Relaxed point defects in Ag2CdSnSe3S (Cm)

Each is one defect in a periodic cell, named by the atoms that it adds and removes. Nearby atoms may have rearranged, and its site needn't be the most stable one. Unless it was free, the lattice is the bulk crystal's, which may come from another functional.

One interstitial Cd atom (Ag12Cd7S6Se18Sn6, charge +1, atomic moments summing to 0.7 μB), loosely relaxed in r2SCAN+rVV10:
49
Lattice="4.1128 8.399 -6.1136 4.1773 8.399 6.1183 8.2901 -8.399 0.0047" pbc="T T T"
S 8.203 4.207 -4.678
S 4.179 8.448 -4.57
Cd 10.26 4.017 -3.265
Cd 6.304 8.374 -3.17
Sn 10.504 -0.03 -3.135
Sn 6.317 4.188 -3.133
Se 6.387 2.129 -1.65
Se 10.3 6.391 -1.704
Se 6.319 -2.099 -1.602
Se 10.497 -2.032 -1.566
Se 10.532 2.01 -1.602
Se 2.184 2.073 -1.639
Se 6.394 6.235 -1.639
Se 14.821 6.337 -1.621
Se 10.49 10.538 -1.6
Se 6.344 10.4 -1.527
Ag 8.354 -6.58 -0.159
Ag 12.551 6.167 -0.171
Ag 4.207 -2.224 -0.061
Ag 8.443 1.89 -0.07
Ag 4.284 2.218 -0.108
Ag 8.392 -1.988 0.002
Ag 12.573 2.372 0.024
Ag 4.31 6.214 -0.03
Ag 8.425 10.339 -0.021
Ag 12.503 10.541 0.072
Ag 8.263 6.368 0.169
Ag 8.585 14.826 0.161
Se 4.296 0.019 1.308
Se 4.437 8.466 1.32
Se 8.443 -4.31 1.388
Se 8.634 4.107 1.361
S 4.468 4.185 1.357
Se 12.692 8.323 1.381
Se 8.488 12.556 1.414
S 12.533 4.311 1.524
S 8.394 8.406 1.543
S 8.32 0.032 1.641
Sn 2.525 4.01 2.92
Cd 6.476 4.247 2.874
Cd 10.538 8.398 2.915
Cd 8.498 -2.204 3.014
Sn 6.195 0.172 2.958
Cd 10.705 0.196 2.969
Sn 10.588 4.279 2.982
Sn 6.412 8.433 2.951
Cd 6.346 12.643 2.957
Se 6.332 6.374 4.45
Se 10.434 2.263 4.525

One interstitial Sn atom (Ag12Cd6S6Se18Sn7, charge +4), relaxed in r2SCAN+rVV10:
49
Lattice="4.1128 8.399 -6.1136 4.1773 8.399 6.1183 8.2901 -8.399 0.0047" pbc="T T T"
S 8.256 4.251 -4.644
S 4.188 8.294 -4.584
Cd 6.475 0.09 -3.219
Cd 10.344 4.103 -3.222
Sn 10.518 -0.042 -3.132
Sn 14.285 3.93 -3.12
Sn 6.347 4.23 -3.146
Cd 2.259 4.312 -3.12
Cd 6.256 8.276 -3.132
Se 6.115 -2.055 -1.68
Se 14.436 6.243 -1.729
Se 10.605 6.259 -1.67
Se 10.398 2.003 -1.635
Se 6.396 2.198 -1.636
Se 10.375 -2.012 -1.521
Se 2.204 2.178 -1.499
Se 6.441 6.207 -1.537
Se 10.478 10.327 -1.514
Se 6.235 10.421 -1.513
Ag 4.26 6.174 -0.181
Ag 8.166 -1.986 -0.126
Ag 4.376 2.382 -0.057
Ag 12.385 2.438 -0.087
Ag 8.578 6.482 -0.051
Ag 8.342 10.438 -0.019
Ag 12.582 10.69 -0.013
Ag 8.383 14.775 -0.046
Ag 8.442 -6.538 0.098
Ag 8.39 1.938 0.053
Ag 4.357 -2.042 0.247
Ag 12.38 6.139 0.22
Se 8.377 -4.21 1.274
Se 8.646 4.222 1.293
Se 12.757 8.431 1.334
S 8.202 -0.068 1.448
S 8.518 8.452 1.44
Se 8.508 12.618 1.393
Se 4.285 0.233 1.454
S 12.571 4.136 1.627
Se 4.434 8.423 1.588
S 4.133 4.248 1.774
Cd 10.102 0.376 2.941
Cd 6.703 3.826 2.917
Sn 6.31 -0.056 2.994
Sn 10.557 4.264 2.997
Sn 6.732 8.703 2.993
Sn 4.285 6.339 3.091
Se 6.541 6.389 4.371
Se 10.586 2.268 4.592

One interstitial Sn atom (Ag12Cd6S6Se18Sn7, charge +2), relaxed in r2SCAN+rVV10:
49
Lattice="4.1128 8.399 -6.1136 4.1773 8.399 6.1183 8.2901 -8.399 0.0047" pbc="T T T"
S 4.196 8.4 -4.626
S 8.306 4.159 -4.519
Sn 10.508 0.088 -3.24
Cd 6.284 8.279 -3.171
Sn 6.332 4.16 -3.101
Cd 10.418 4.269 -3.107
Sn 6.45 12.29 -2.89
Se 10.412 -2.037 -1.753
Se 6.086 -2.121 -1.649
Se 2.243 2.038 -1.599
Se 6.295 2.096 -1.611
Se 10.538 2.051 -1.623
Se 14.567 6.148 -1.633
Se 6.36 6.188 -1.56
Se 10.386 6.397 -1.561
Se 10.398 10.503 -1.582
Se 6.344 10.293 -1.407
Ag 8.167 -1.021 -0.664
Ag 8.434 -6.479 -0.076
Ag 8.424 1.842 -0.119
Ag 4.265 6.082 -0.079
Ag 12.478 6.095 -0.062
Ag 8.361 14.878 -0.095
Ag 4.278 2.282 0.042
Ag 12.503 2.151 0.12
Ag 8.36 6.303 0.136
Ag 12.375 10.603 0.085
Ag 4.143 -2.245 0.169
Ag 8.443 10.441 0.172
Sn 10.013 -2.036 1.214
Se 12.669 8.342 1.339
Se 4.327 0.032 1.406
Se 8.544 4.048 1.384
Se 8.517 12.705 1.425
S 12.473 4.189 1.521
Se 4.419 8.34 1.506
S 8.354 8.36 1.502
Se 8.596 -4.365 1.565
S 4.191 4.166 1.627
S 8.329 0.089 1.687
Cd 6.415 4.22 2.932
Cd 10.497 8.41 2.861
Cd 6.323 12.48 2.871
Sn 10.53 4.23 2.975
Sn 6.483 8.371 3.037
Sn 6.255 0.045 3.059
Cd 10.685 0.224 3.224
Se 6.379 6.326 4.531
Se 10.437 2.324 4.682

One interstitial Sn atom (Ag12Cd6S6Se18Sn7, charge +3, atomic moments summing to 0.7 μB), relaxed in r2SCAN+rVV10:
49
Lattice="4.1128 8.399 -6.1136 4.1773 8.399 6.1183 8.2901 -8.399 0.0047" pbc="T T T"
S 8.263 4.218 -4.595
S 4.191 8.278 -4.593
Cd 10.375 4.144 -3.19
Sn 10.528 -0.027 -3.132
Sn 14.349 3.949 -3.148
Sn 6.329 4.216 -3.127
Cd 2.239 4.314 -3.121
Cd 6.266 8.268 -3.136
Se 6.204 -2.085 -1.653
Se 14.37 6.199 -1.681
Se 10.408 2.019 -1.628
Se 6.39 2.167 -1.635
Se 10.533 6.296 -1.631
Se 10.43 -1.999 -1.523
Se 2.18 2.176 -1.523
Se 6.362 6.198 -1.523
Se 6.267 10.428 -1.55
Se 10.47 10.375 -1.536
Ag 8.389 14.8 -0.152
Ag 8.251 -1.976 -0.083
Ag 4.341 2.26 -0.081
Ag 12.428 2.433 -0.098
Ag 4.241 6.205 -0.012
Ag 8.485 6.506 -0.03
Ag 8.353 10.489 -0.006
Ag 12.549 10.683 -0.002
Ag 8.409 -6.552 0.08
Ag 8.387 1.959 0.058
Ag 4.378 -2.118 0.225
Ag 12.387 6.153 0.196
Se 8.383 -4.225 1.288
Se 8.624 4.239 1.314
Se 12.749 8.433 1.355
S 8.495 8.483 1.449
Se 8.505 12.672 1.396
S 8.245 -0.046 1.477
Se 4.314 0.144 1.464
Se 4.433 8.591 1.47
S 4.136 4.109 1.646
S 12.554 4.16 1.622
Cd 10.227 0.286 2.93
Cd 6.629 3.937 2.927
Cd 10.625 8.448 2.903
Sn 6.341 -0.036 3.007
Sn 10.551 4.244 3.002
Sn 4.29 6.336 3.008
Sn 6.668 8.679 2.978
Se 6.609 6.431 4.439
Se 10.545 2.24 4.582

One interstitial Sn atom (Ag12Cd6S6Se18Sn7, charge +1, atomic moments summing to 0.7 μB), relaxed in r2SCAN+rVV10:
49
Lattice="4.1128 8.399 -6.1136 4.1773 8.399 6.1183 8.2901 -8.399 0.0047" pbc="T T T"
S 4.249 8.41 -4.669
S 8.284 4.149 -4.528
Sn 10.53 0.1 -3.254
Cd 6.28 8.29 -3.178
Sn 6.316 4.152 -3.105
Cd 10.401 4.273 -3.118
Sn 6.451 12.276 -2.868
Se 10.42 -2.047 -1.696
Se 6.086 -2.126 -1.645
Se 2.255 2.051 -1.6
Se 6.302 2.094 -1.608
Se 10.499 2.1 -1.604
Se 6.389 6.186 -1.578
Se 14.563 6.151 -1.578
Se 10.382 6.401 -1.572
Se 10.378 10.515 -1.585
Se 6.341 10.241 -1.371
Ag 8.156 -1.024 -0.649
Ag 8.442 -6.439 -0.081
Ag 8.415 1.833 -0.082
Ag 4.31 6.088 -0.092
Ag 8.387 14.881 -0.118
Ag 4.286 2.277 0.042
Ag 12.462 6.123 -0.037
Ag 12.384 10.61 0.048
Ag 12.478 2.16 0.088
Ag 8.374 6.315 0.134
Ag 4.145 -2.248 0.176
Ag 8.439 10.442 0.189
Sn 10.052 -2.085 1.171
Se 12.63 8.363 1.329
Se 4.328 0.031 1.407
Se 8.562 4.057 1.386
Se 8.497 12.714 1.427
S 12.491 4.187 1.523
Se 4.391 8.351 1.502
S 8.349 8.359 1.514
Se 8.561 -4.354 1.574
S 4.211 4.173 1.612
S 8.323 0.062 1.695
Cd 6.417 4.217 2.912
Cd 10.497 8.405 2.863
Cd 6.318 12.512 2.904
Sn 10.549 4.219 2.98
Sn 6.457 8.38 3.028
Sn 6.255 0.055 3.057
Cd 10.647 0.148 3.228
Se 6.405 6.319 4.515
Se 10.444 2.287 4.657

S in place of one Ag atom (Ag11Cd6S7Se18Sn6, charge +1), loosely relaxed in r2SCAN+rVV10:
48
Lattice="4.1128 8.399 -6.1136 4.1773 8.399 6.1183 8.2901 -8.399 0.0047" pbc="T T T"
S 8.278 4.193 -4.653
S 4.223 8.498 -4.213
Sn 6.315 4.189 -3.202
Sn 10.271 -0.039 -2.97
Cd 10.195 4.141 -3.025
Cd 6.675 8.402 -2.996
Se 2.011 2.053 -1.753
Se 6.284 -2.187 -1.677
Se 10.456 -2.168 -1.61
Se 6.312 2.17 -1.646
Se 6.26 6.203 -1.63
Se 14.661 6.306 -1.622
Se 10.506 6.363 -1.642
Se 10.528 10.408 -1.646
Se 10.42 2.008 -1.49
Se 6.326 10.558 -1.515
Ag 4.085 2.241 -0.231
Ag 12.707 10.72 -0.198
Ag 8.383 6.478 -0.112
Ag 4.198 -2.216 -0.042
Ag 8.328 -2.216 -0.029
Ag 4.211 6.038 0.038
Ag 12.569 6.325 -0.014
Ag 8.464 10.446 0.018
Ag 8.305 1.881 0.106
Ag 12.511 2.229 0.079
Ag 8.433 15.129 0.06
S 8.347 -6.555 0.793
Se 4.43 0.051 1.306
Se 8.47 4.227 1.297
Se 4.406 8.33 1.295
Se 8.517 12.77 1.293
S 12.462 4.298 1.418
Se 12.654 8.535 1.372
S 8.385 -0.202 1.462
S 4.242 4.063 1.518
S 8.384 8.408 1.452
Se 8.457 -4.391 1.676
Cd 6.322 12.538 2.794
Sn 6.429 -0.017 2.911
Cd 10.541 0.058 2.856
Cd 6.396 4.204 2.948
Sn 10.493 4.203 2.857
Sn 6.412 8.428 2.881
Cd 10.466 8.397 2.927
Sn 2.418 4.184 3.094
Se 10.68 2.203 4.378
Se 6.318 6.407 4.453

Se in place of one Ag atom (Ag11Cd6S6Se19Sn6, charge +3), relaxed in r2SCAN+rVV10:
48
Lattice="4.1128 8.399 -6.1136 4.1773 8.399 6.1183 8.2901 -8.399 0.0047" pbc="T T T"
S 8.247 4.21 -4.6
S 4.196 8.329 -4.599
Cd 10.344 4.243 -3.188
Cd 6.457 8.327 -3.152
Sn 10.422 0.061 -3.126
Sn 6.306 4.195 -3.126
Cd 2.152 4.327 -3.13
Se 6.273 -2.148 -1.593
Se 10.519 -1.946 -1.575
Se 6.317 2.122 -1.637
Se 10.448 2.107 -1.634
Se 14.559 6.132 -1.618
Se 6.289 6.223 -1.578
Se 10.502 6.341 -1.589
Se 6.32 10.494 -1.643
Se 10.504 10.462 -1.638
Se 2.266 2.057 -1.518
Ag 8.366 -1.827 -0.075
Ag 12.525 2.281 -0.08
Se 8.41 -6.457 -0.038
Ag 4.191 -2.237 0.001
Ag 8.367 1.91 0.001
Ag 12.534 6.079 0.048
Ag 8.388 6.439 -0.011
Ag 8.42 10.369 -0.049
Ag 8.343 14.77 -0.018
Ag 4.37 2.247 0.058
Ag 4.245 6.252 0.076
Ag 12.446 10.601 0.065
Se 8.486 -4.133 1.279
Se 4.445 -0.018 1.382
Se 8.552 4.173 1.365
Se 12.652 8.342 1.371
Se 4.357 8.508 1.416
Se 8.449 12.567 1.428
S 4.226 4.241 1.507
S 8.319 8.421 1.513
S 8.424 -0.006 1.585
S 12.519 4.129 1.587
Sn 2.294 4.116 2.949
Cd 6.38 4.212 2.913
Sn 6.367 8.338 2.949
Cd 10.47 8.38 2.91
Cd 10.55 -0.11 2.989
Sn 6.422 -0.017 2.998
Sn 10.536 4.274 2.954
Se 6.325 6.348 4.512
Se 10.461 2.165 4.608

Se in place of one Ag atom (Ag11Cd6S6Se19Sn6, charge +1), loosely relaxed in r2SCAN+rVV10:
48
Lattice="4.1128 8.399 -6.1136 4.1773 8.399 6.1183 8.2901 -8.399 0.0047" pbc="T T T"
S 8.29 4.209 -4.625
S 4.22 8.396 -4.252
Sn 6.316 4.188 -3.191
Sn 10.324 -0.065 -2.976
Cd 10.202 4.144 -2.99
Cd 6.642 8.398 -3.016
Se 6.273 -2.177 -1.669
Se 2 2.011 -1.748
Se 10.449 -2.189 -1.604
Se 6.315 2.163 -1.642
Se 6.262 6.2 -1.622
Se 14.673 6.306 -1.615
Se 10.508 6.377 -1.616
Se 10.521 10.416 -1.646
Se 10.44 1.988 -1.497
Se 6.325 10.566 -1.54
Ag 4.085 2.221 -0.244
Ag 8.377 6.474 -0.106
Ag 12.649 10.724 -0.14
Ag 4.185 -2.213 -0.034
Ag 8.328 -2.132 -0.049
Ag 4.202 6.027 0.034
Ag 12.582 6.311 -0.011
Ag 8.454 10.434 0.006
Ag 8.443 15.086 0.034
Ag 8.318 1.904 0.09
Ag 12.526 2.232 0.073
Se 8.106 -6.448 0.742
Se 4.437 0.045 1.318
Se 8.506 4.231 1.306
Se 4.421 8.325 1.282
Se 8.524 12.737 1.3
S 12.491 4.288 1.43
S 8.405 8.405 1.449
Se 12.682 8.513 1.383
S 8.395 -0.152 1.48
S 4.247 4.048 1.504
Se 8.451 -4.204 1.707
Cd 10.573 0.027 2.848
Cd 6.349 12.509 2.818
Sn 6.434 -0.016 2.925
Cd 6.405 4.187 2.925
Sn 10.527 4.225 2.865
Sn 6.43 8.404 2.869
Cd 10.492 8.396 2.921
Sn 2.423 4.2 3.079
Se 10.6 2.192 4.379
Se 6.331 6.379 4.433

Ag in place of one S atom (Ag13Cd6S5Se18Sn6, charge +1), loosely relaxed in r2SCAN+rVV10:
48
Lattice="4.1128 8.399 -6.1136 4.1773 8.399 6.1183 8.2901 -8.399 0.0047" pbc="T T T"
S 8.354 4.222 -4.571
Ag 4.535 6.788 -3.642
Sn 10.734 -0.008 -3.314
Sn 6.44 4.095 -3.116
Cd 10.438 4.14 -3.052
Cd 10.327 -4.161 -3.034
Cd 6.806 8.503 -2.842
Se 6.272 -2.156 -1.649
Se 10.186 -1.975 -1.592
Se 10.338 1.947 -1.649
Se 2.366 2.018 -1.602
Se 6.3 2.103 -1.581
Se 6.266 6.191 -1.598
Se 14.486 6.267 -1.613
Se 10.462 6.361 -1.589
Se 10.481 10.499 -1.621
Se 6.21 10.652 -1.538
Ag 8.409 -5.879 -0.564
Ag 8.411 14.403 -0.353
Ag 4 6.201 -0.134
Ag 8.367 10.403 -0.087
Ag 4.261 -2.228 0.04
Ag 8.344 1.91 0.042
Ag 12.304 2.197 -0.023
Ag 8.423 6.556 0.03
Ag 8.192 -2.06 0.142
Ag 12.471 6.146 0.118
Ag 12.463 10.608 0.107
Ag 4.33 2.301 0.152
Se 8.485 4.237 1.292
Se 4.39 8.378 1.337
Se 4.486 0.011 1.412
Se 12.706 8.391 1.411
Se 8.451 -4.316 1.468
S 12.466 4.127 1.542
S 4.2 4.319 1.539
S 8.375 8.516 1.529
Se 8.486 12.623 1.514
S 8.401 -0.033 1.559
Cd 10.575 0.009 2.927
Cd 6.376 4.232 2.901
Sn 10.46 4.225 2.92
Sn 6.383 8.43 2.924
Cd 10.559 8.384 2.911
Sn 6.49 0.012 3.03
Sn 2.23 4.233 2.954
Se 10.331 2.177 4.453
Se 6.458 6.393 4.463

Ag in place of one S atom (Ag13Cd6S5Se18Sn6, charge -1), relaxed in r2SCAN+rVV10:
48
Lattice="4.1128 8.399 -6.1136 4.1773 8.399 6.1183 8.2901 -8.399 0.0047" pbc="T T T"
Ag 4.48 7.158 -4.707
S 8.272 4.129 -4.573
Sn 10.533 -0.071 -3.476
Cd 6.393 8.561 -3.436
Cd 6.181 0.095 -3.074
Cd 10.424 4.105 -3.111
Sn 6.422 4.337 -3.013
Cd 10.256 -4.162 -2.915
Se 10.394 1.906 -1.691
Se 6.271 -2.131 -1.605
Se 10.255 -1.938 -1.558
Se 14.425 6.247 -1.586
Se 10.424 6.33 -1.636
Se 6.461 6.432 -1.575
Se 10.486 10.521 -1.603
Se 6.368 10.597 -1.6
Se 1.957 1.981 -1.523
Se 6.212 2.282 -1.517
Ag 8.493 13.969 -0.844
Ag 4.191 6.146 -0.27
Ag 12.45 2.163 -0.092
Ag 12.637 10.57 -0.108
Ag 8.361 1.848 -0.038
Ag 4.047 2.367 -0.007
Ag 8.415 10.75 0.053
Ag 4.354 -2.191 0.246
Ag 8.246 -2.039 0.159
Ag 12.352 6.175 0.169
Ag 8.478 6.541 0.205
Ag 8.901 -7.032 0.84
Se 8.441 -4.424 1.349
Se 4.621 0.14 1.363
Se 8.57 4.149 1.359
Se 4.333 8.322 1.386
Se 12.367 8.456 1.415
S 12.46 4.106 1.548
S 4.119 4.335 1.536
S 8.291 8.659 1.515
S 8.505 -0.021 1.609
Se 8.426 12.872 1.663
Cd 6.347 4.18 2.824
Sn 6.332 8.445 2.948
Sn 6.517 0.028 3.031
Sn 2.128 4.212 2.955
Sn 10.519 4.176 3.037
Cd 10.594 0.132 3.084
Se 6.643 6.345 4.411
Se 10.758 2.239 4.691

Ag in place of one S atom (Ag13Cd6S5Se18Sn6, charge -3), relaxed in r2SCAN+rVV10:
48
Lattice="4.1128 8.399 -6.1136 4.1773 8.399 6.1183 8.2901 -8.399 0.0047" pbc="T T T"
Ag 12.713 1.087 -5.408
S 8.293 4.178 -4.572
Ag 4.494 7 -4.404
Cd 6.338 8.759 -3.583
Sn 10.57 -0.062 -3.358
Cd 10.426 4.14 -3.095
Sn 6.377 4.289 -3.069
Cd 10.226 -4.161 -2.998
Cd 6.244 -0.035 -3.02
Se 6.261 6.489 -1.775
Se 6.36 -2.225 -1.624
Se 10.378 1.96 -1.629
Se 6.33 2.234 -1.574
Se 14.297 6.16 -1.582
Se 10.461 6.392 -1.631
Se 6.354 10.548 -1.575
Se 10.611 10.616 -1.642
Se 10.221 -1.996 -1.507
Se 2.072 2.025 -1.53
Ag 8.42 14.514 -0.896
Ag 4.159 6.134 -0.215
Ag 8.316 6.796 -0.12
Ag 8.498 10.626 -0.063
Ag 12.753 10.617 -0.108
Ag 12.43 2.208 -0.018
Ag 4.204 2.332 -0.045
Ag 4.459 -2.197 0.149
Ag 8.235 -2.113 0.246
Ag 8.442 2.023 0.174
Ag 12.275 6.188 0.314
Se 8.321 4.474 1.057
Se 8.431 -4.517 1.378
Se 4.622 0.12 1.411
Se 4.361 8.318 1.401
S 4.086 4.279 1.543
Se 12.434 8.494 1.46
S 8.374 8.667 1.523
Se 8.429 12.796 1.542
S 8.573 -0.01 1.598
S 12.395 4.11 1.607
Cd 6.369 4.272 2.734
Sn 6.391 8.509 2.933
Sn 6.581 0.083 3.018
Sn 2.107 4.155 2.966
Sn 10.238 3.843 3.067
Cd 10.637 0.073 3.18
Se 6.657 6.402 4.395
Se 11.002 1.799 5.07

Ag in place of one Se atom (Ag13Cd6S6Se17Sn6, charge +1), loosely relaxed in r2SCAN+rVV10:
48
Lattice="4.1128 8.399 -6.1136 4.1773 8.399 6.1183 8.2901 -8.399 0.0047" pbc="T T T"
S 4.14 8.339 -4.6
S 8.283 4.072 -4.525
Cd 10.613 4.561 -3.462
Cd 6.274 8.367 -3.269
Sn 6.224 4.261 -3.151
Cd 2.166 4.384 -3.096
Sn 10.579 0.301 -2.995
Ag 8.99 2.361 -2.515
Se 6.376 2.109 -1.711
Se 14.652 6.22 -1.659
Se 6.093 10.527 -1.714
Se 6.298 -2.167 -1.592
Se 10.532 -1.874 -1.576
Se 2.203 2.123 -1.634
Se 6.317 6.261 -1.61
Se 10.395 6.389 -1.631
Se 10.467 10.495 -1.562
Ag 12.519 5.982 -0.202
Ag 8.208 10.333 -0.183
Ag 8.388 -6.564 -0.055
Ag 8.417 -1.923 -0.075
Ag 4.246 2.14 -0.011
Ag 4.227 5.994 -0.02
Ag 8.344 6.564 0.028
Ag 8.385 14.771 0.011
Ag 4.283 -2.318 0.078
Ag 8.133 2.055 0.221
Ag 12.505 10.353 0.162
Ag 12.92 2.183 0.409
Se 8.618 -4.237 1.248
Se 4.397 -0.047 1.412
Se 8.577 4.294 1.378
Se 12.792 8.112 1.412
Se 4.401 8.247 1.435
Se 8.438 12.527 1.371
S 8.357 -0.019 1.541
S 8.353 8.506 1.541
S 4.284 4.098 1.55
S 12.494 4.267 1.594
Cd 10.578 8.257 2.795
Sn 2.276 4.196 2.924
Cd 10.511 0.026 2.953
Sn 6.392 0.082 3.001
Sn 10.537 4.169 3.034
Cd 6.422 4.253 2.971
Sn 6.418 8.427 3.028
Se 10.435 2.137 4.558
Se 6.402 6.385 4.566

Ag in place of one Se atom (Ag13Cd6S6Se17Sn6, charge +3), loosely relaxed in r2SCAN+rVV10:
48
Lattice="4.1128 8.399 -6.1136 4.1773 8.399 6.1183 8.2901 -8.399 0.0047" pbc="T T T"
S 8.211 4.087 -4.628
S 4.195 8.238 -4.548
Cd 10.47 4.788 -3.621
Sn 6.197 4.306 -3.173
Cd 6.364 8.374 -3.211
Cd 2.15 4.33 -3.06
Sn 10.602 0.046 -2.984
Ag 8.858 2.088 -2.997
Se 6.376 2.128 -1.77
Se 6.19 10.542 -1.686
Se 2.239 2.12 -1.589
Se 14.574 6.245 -1.646
Se 6.362 6.264 -1.585
Se 10.402 6.463 -1.646
Se 6.354 -2.19 -1.542
Se 10.502 10.554 -1.53
Se 10.521 -1.989 -1.439
Ag 12.461 5.911 -0.154
Ag 8.287 10.39 -0.091
Ag 8.359 14.821 -0.092
Ag 8.485 -6.7 -0.007
Ag 4.319 2.214 -0.004
Ag 4.316 -2.227 0.086
Ag 8.417 -2.043 0.117
Ag 8.106 2.024 0.117
Ag 4.327 6.099 0.07
Ag 8.383 6.48 0.074
Ag 12.58 10.295 0.112
Ag 12.931 2.325 0.314
Se 8.535 -4.376 1.318
Se 4.431 0.026 1.403
Se 8.529 4.231 1.398
Se 12.755 8.048 1.411
Se 4.385 8.39 1.4
Se 8.382 12.63 1.354
S 8.379 0.015 1.515
S 8.343 8.49 1.508
S 4.252 4.151 1.564
S 12.465 4.291 1.647
Cd 10.489 8.198 2.848
Cd 10.51 0.041 2.948
Sn 2.235 4.209 2.936
Sn 6.427 0.166 3.006
Cd 6.378 4.301 3.001
Sn 6.404 8.467 2.999
Sn 10.47 4.155 3.074
Se 10.533 2.119 4.592
Se 6.42 6.451 4.562

Ag in place of one Se atom (Ag13Cd6S6Se17Sn6, charge -1), loosely relaxed in r2SCAN+rVV10:
48
Lattice="4.1128 8.399 -6.1136 4.1773 8.399 6.1183 8.2901 -8.399 0.0047" pbc="T T T"
S 8.276 4.37 -4.87
S 12.366 -0.082 -4.616
Cd 10.475 4.686 -3.628
Sn 6.424 4.297 -3.289
Cd 6.25 8.439 -3.294
Sn 10.417 0.087 -3.075
Sn 10.553 7.957 -3.095
Cd 2.263 4.135 -3.014
Se 6.752 2.177 -1.847
Se 14.504 6.302 -1.806
Ag 9.736 2.227 -1.723
Se 6.497 6.282 -1.677
Se 6.021 10.634 -1.691
Se 10.655 -2.053 -1.612
Se 2.464 1.917 -1.582
Se 10.5 10.164 -1.561
Se 6.282 -2.044 -1.434
Se 10.429 4.609 -1.07
Ag 8.205 10.293 -0.336
Ag 12.107 2.606 -0.157
Ag 8.583 -6.609 -0.132
Ag 3.967 -1.792 -0.082
Ag 8.548 -1.725 -0.106
Ag 4.792 2.319 -0.128
Ag 12.551 5.94 -0.112
Ag 8.673 6.38 -0.122
Ag 4.441 6.233 0.044
Ag 8.097 14.666 0.076
Ag 12.493 10.484 0.188
Ag 7.93 2.463 0.51
Se 8.553 -4.166 1.116
Se 4.37 8.619 1.232
Se 12.631 8.137 1.312
S 8.34 0.209 1.422
S 8.349 8.405 1.392
Se 8.504 12.437 1.367
Se 4.387 0.243 1.46
S 4.251 4.212 1.521
S 12.514 4.183 1.87
Se 8.384 4.537 1.89
Cd 10.472 0.147 2.789
Sn 2.171 4.223 2.814
Cd 10.47 8.26 2.829
Sn 6.362 8.396 2.855
Cd 6.15 4.026 3.276
Sn 10.531 4.232 3.256
Se 6.075 6.429 4.471
Se 10.496 2.094 4.633

Ag in place of one Se atom (Ag13Cd6S6Se17Sn6, charge -3), loosely relaxed in r2SCAN+rVV10:
48
Lattice="4.1128 8.399 -6.1136 4.1773 8.399 6.1183 8.2901 -8.399 0.0047" pbc="T T T"
S 8.618 4.536 -4.704
S 12.288 0.01 -4.601
Cd 6.525 8.096 -3.776
Sn 10.41 0.062 -3.087
Cd 10.596 4.409 -3.15
Cd 6.165 -0.156 -2.925
Sn 6.813 3.868 -2.912
Se 1.85 2.084 -1.79
Se 6.345 6.283 -1.771
Se 6.386 10.255 -1.85
Se 6.049 -2.432 -1.55
Se 10.365 -2.028 -1.603
Se 10.479 2.163 -1.63
Se 14.797 6.043 -1.459
Se 10.684 6.469 -1.516
Se 10.72 10.478 -1.493
Se 6.056 1.486 -0.911
Ag 3.872 2.92 -0.497
Ag 4.32 5.987 -0.191
Ag 8.393 6.558 -0.216
Ag 8.409 10.496 -0.192
Ag 8.117 -1.78 -0.124
Ag 12.713 2.199 -0.125
Ag 8.475 1.879 0.07
Ag 12.697 6.312 0.149
Ag 8.186 -6.304 0.163
Ag 12.73 10.79 0.21
Ag 8.63 14.685 0.228
Ag 3.524 -1.895 0.3
Ag 4.508 0.509 0.88
Se 8.601 4.25 1.277
Se 4.411 8.315 1.265
Se 8.664 -4.063 1.39
S 12.546 4.164 1.466
S 8.421 8.475 1.469
S 8.572 -0.096 1.643
S 4.29 4.167 1.573
Se 12.471 8.52 1.572
Se 8.741 12.472 1.553
Sn 6.424 8.433 2.83
Cd 6.479 12.689 2.813
Sn 6.339 0.07 2.875
Cd 6.52 4.039 2.918
Sn 10.571 4.062 2.918
Cd 10.672 -0.271 2.99
Sn 2.315 4.061 3.024
Se 6.253 6.343 4.264
Se 10.492 1.989 4.424

Ag in place of one Se atom (Ag13Cd6S6Se17Sn6, charge +2, atomic moments summing to 0.7 μB), loosely relaxed in r2SCAN+rVV10:
48
Lattice="4.1128 8.399 -6.1136 4.1773 8.399 6.1183 8.2901 -8.399 0.0047" pbc="T T T"
S 8.228 4.113 -4.599
S 4.184 8.255 -4.559
Cd 10.522 4.699 -3.559
Sn 6.199 4.296 -3.162
Cd 6.339 8.363 -3.234
Cd 2.157 4.348 -3.068
Sn 10.62 0.171 -2.958
Ag 8.919 2.207 -2.86
Se 6.372 2.112 -1.774
Se 14.583 6.239 -1.659
Se 6.143 10.534 -1.702
Se 6.348 -2.18 -1.563
Se 2.218 2.118 -1.606
Se 6.346 6.262 -1.584
Se 10.386 6.431 -1.638
Se 10.523 -1.946 -1.494
Se 10.5 10.53 -1.533
Ag 12.47 5.929 -0.165
Ag 8.253 10.376 -0.14
Ag 8.358 14.8 -0.071
Ag 8.435 -6.677 -0.027
Ag 4.295 2.199 -0.02
Ag 4.278 6.061 0.043
Ag 4.317 -2.226 0.076
Ag 8.426 -2.014 0.06
Ag 8.128 2.033 0.108
Ag 8.365 6.503 0.081
Ag 12.541 10.316 0.179
Ag 12.922 2.271 0.347
Se 8.565 -4.347 1.293
Se 4.427 0.018 1.414
Se 8.558 4.235 1.387
Se 12.782 8.06 1.421
Se 4.388 8.341 1.421
Se 8.401 12.594 1.362
S 8.369 0.01 1.515
S 8.343 8.507 1.516
S 4.27 4.133 1.567
S 12.473 4.281 1.633
Cd 10.521 8.208 2.81
Cd 10.503 0.046 2.949
Sn 2.251 4.205 2.929
Sn 6.423 0.133 3.011
Cd 6.407 4.279 2.995
Sn 6.413 8.452 3.013
Sn 10.495 4.154 3.064
Se 10.479 2.126 4.594
Se 6.417 6.425 4.563
